Relaxed surfaces of BiTiNbO6 (Pna21)

Miller indices refer to the conventional cell with roughly a = 10.9 Å, b = 5.4 Å, c = 7.5 Å. A slab's termination, or an adsorbate's site, needn't be the most stable one. Unless it was free, the lattice is the bulk crystal's, which may come from another functional.

A (210) slab (12 Bi, 12 Nb, 72 O and 12 Ti atoms), relaxed in r2SCAN:
108
Lattice="7.5151 0 0 0 15.3717 0 0 0 25.8816" pbc="T T F"
O 1.906 7.489 7.386
O 5.646 3.489 7.523
O 0.325 5.14 7.502
O 3.481 5.206 7.494
O 5.664 6.889 7.816
Bi 1.919 10.178 7.927
Nb 0.121 6.929 7.972
Ti 3.725 6.994 7.996
Ti 7.362 3.407 8.212
Nb 3.86 3.496 8.236
O 1.898 2.991 8.309
O 4.056 1.506 8.433
O 3.962 8.963 8.448
O 0.507 11.862 8.361
O 7.243 1.525 8.462
O 7.377 8.983 8.465
O 3.261 11.846 8.45
Bi 5.617 0.035 8.995
Bi 1.865 0.906 9.282
O 5.641 12.803 9.738
O 0.312 6.805 9.813
O 3.529 6.834 9.797
O 7.052 3.959 9.925
O 4.217 3.982 9.973
O 1.908 9.379 9.987
Ti 3.701 12.527 9.986
Nb 7.51 12.502 9.972
O 0.293 14.461 9.969
O 3.512 14.469 9.956
Ti 7.482 9.025 10.304
Nb 3.898 9.021 10.366
Bi 5.636 5.952 10.658
O 5.687 8.275 10.68
O 7.101 10.706 10.823
O 4.233 10.753 10.845
O 1.897 12.258 10.781
O 5.665 0.121 11.203
O 0.54 1.505 11.184
O 3.268 1.552 11.194
O 1.907 3.917 11.415
Bi 1.907 6.372 11.646
Nb 0.105 3.243 11.663
Ti 3.694 3.234 11.725
Ti 7.454 15.016 11.936
Nb 3.783 15.057 11.978
O 5.648 2.917 12.064
O 0.5 8.256 12.169
O 3.317 8.282 12.186
O 4.093 13.197 12.201
O 7.221 13.202 12.173
O 4.094 5.375 12.258
O 7.217 5.363 12.26
O 1.887 14.793 12.307
Bi 5.624 11.487 12.89
Bi 1.867 12.442 12.992
O 0.337 3.182 13.623
O 3.46 3.194 13.622
O 5.645 9.135 13.574
O 4.258 0.3 13.713
O 7.075 0.274 13.696
O 0.335 10.731 13.681
O 3.463 10.726 13.708
O 1.891 5.64 13.817
Nb 0.025 8.872 13.904
Ti 3.697 8.913 13.945
Bi 5.665 2.184 14.236
Nb 3.863 5.314 14.218
Ti 7.452 5.323 14.157
O 5.665 4.639 14.467
O 7.026 7.004 14.688
O 4.297 7.052 14.698
O 1.908 8.436 14.678
O 0.475 13.175 15.036
O 5.654 11.671 15.101
O 3.343 13.223 15.058
O 1.93 0.282 15.201
Bi 1.878 2.604 15.224
Nb 0.14 14.907 15.516
Ti 3.724 14.904 15.578
O 0.459 4.575 15.908
O 4.051 9.467 15.913
O 7.27 9.46 15.926
Nb 3.752 11.426 15.909
Ti 7.459 11.401 15.896
O 5.665 14.549 15.895
O 3.294 4.598 15.956
O 7.287 1.723 16.085
O 4.07 1.752 16.069
O 1.883 11.126 16.144
Bi 5.622 7.65 16.6
Bi 1.86 8.521 16.887
O 3.485 7.032 17.419
O 0.298 7.051 17.448
O 7.019 12.082 17.432
O 3.62 14.945 17.416
O 0.204 14.965 17.433
O 4.265 12.066 17.521
Nb 0.103 5.061 17.645
O 5.655 5.566 17.572
Ti 3.604 5.15 17.669
Nb 3.879 1.627 17.91
Ti 7.482 1.563 17.885
Bi 5.677 13.751 17.955
O 1.907 1.668 18.065
O 4.082 3.417 18.38
O 7.238 3.351 18.388
O 1.888 5.068 18.359
O 5.664 1.068 18.496

A (001) slab (8 Bi, 8 Nb, 48 O and 8 Ti atoms), relaxed in r2SCAN with the first 28 atoms held:
72
Lattice="5.3311 0 0 0 11.0728 0 0 0 28.4056" pbc="T T F"
O 3.354 2.387 12.606
O 4.642 7.924 12.606
O 3.913 5.242 12.777
O 4.084 10.778 12.777
Ti 2.492 3.989 12.978
Ti 0.174 9.525 12.978
Nb 5.134 1.644 13.072
Nb 2.863 7.181 13.072
O 1.228 0.292 13.321
O 1.437 5.828 13.321
O 0.712 3.205 13.5
O 1.954 8.742 13.5
O 4.466 1.332 14.937
O 2.951 3.952 14.919
Bi 5.03 5.102 14.905
O 3.53 6.869 14.937
O 5.046 9.488 14.919
Bi 2.966 10.639 14.905
O 0.689 3.149 16.364
O 1.977 8.685 16.364
O 1.247 0.295 16.535
O 1.419 5.831 16.535
Ti 5.157 1.547 16.735
Ti 2.84 7.084 16.735
Nb 2.468 3.892 16.829
Nb 0.197 9.428 16.829
O 3.894 5.245 17.079
O 4.103 10.781 17.079
O 4.426 1.258 7.457
O 3.037 3.924 7.495
Bi 4.854 5.082 7.53
O 3.57 6.794 7.457
O 4.96 9.46 7.495
Bi 3.142 10.619 7.53
O 0.645 3.137 8.791
O 2.021 8.674 8.791
O 1.24 0.247 9.033
O 1.426 5.784 9.033
Ti 5.065 1.5 9.093
Ti 2.931 7.036 9.093
Nb 2.396 3.815 9.248
Nb 0.27 9.351 9.248
O 3.987 5.204 9.531
O 4.01 10.741 9.531
O 3.332 2.278 9.765
O 4.665 7.815 9.765
Bi 2.307 0.449 11.105
Bi 0.359 5.986 11.105
O 0.269 1.577 11.205
O 1.865 4.209 11.2
O 2.396 7.114 11.205
O 0.8 9.746 11.2
O 3.355 2.346 17.291
O 4.641 7.882 17.291
Bi 2.532 0.206 18.599
Bi 0.134 5.742 18.599
O 0.193 1.659 18.67
O 2.472 7.196 18.67
O 1.802 4.261 18.757
O 0.863 9.797 18.757
O 4.403 4.107 19.632
O 3.593 9.644 19.632
Nb 5.174 2.192 20.446
Ti 2.684 4.112 20.425
Nb 2.823 7.728 20.446
Ti 5.313 9.648 20.425
O 0.105 0.305 21.006
O 3.439 2.372 21.047
O 2.56 5.841 21.006
O 4.557 7.908 21.047
O 1.113 3.265 21.219
O 1.553 8.801 21.219
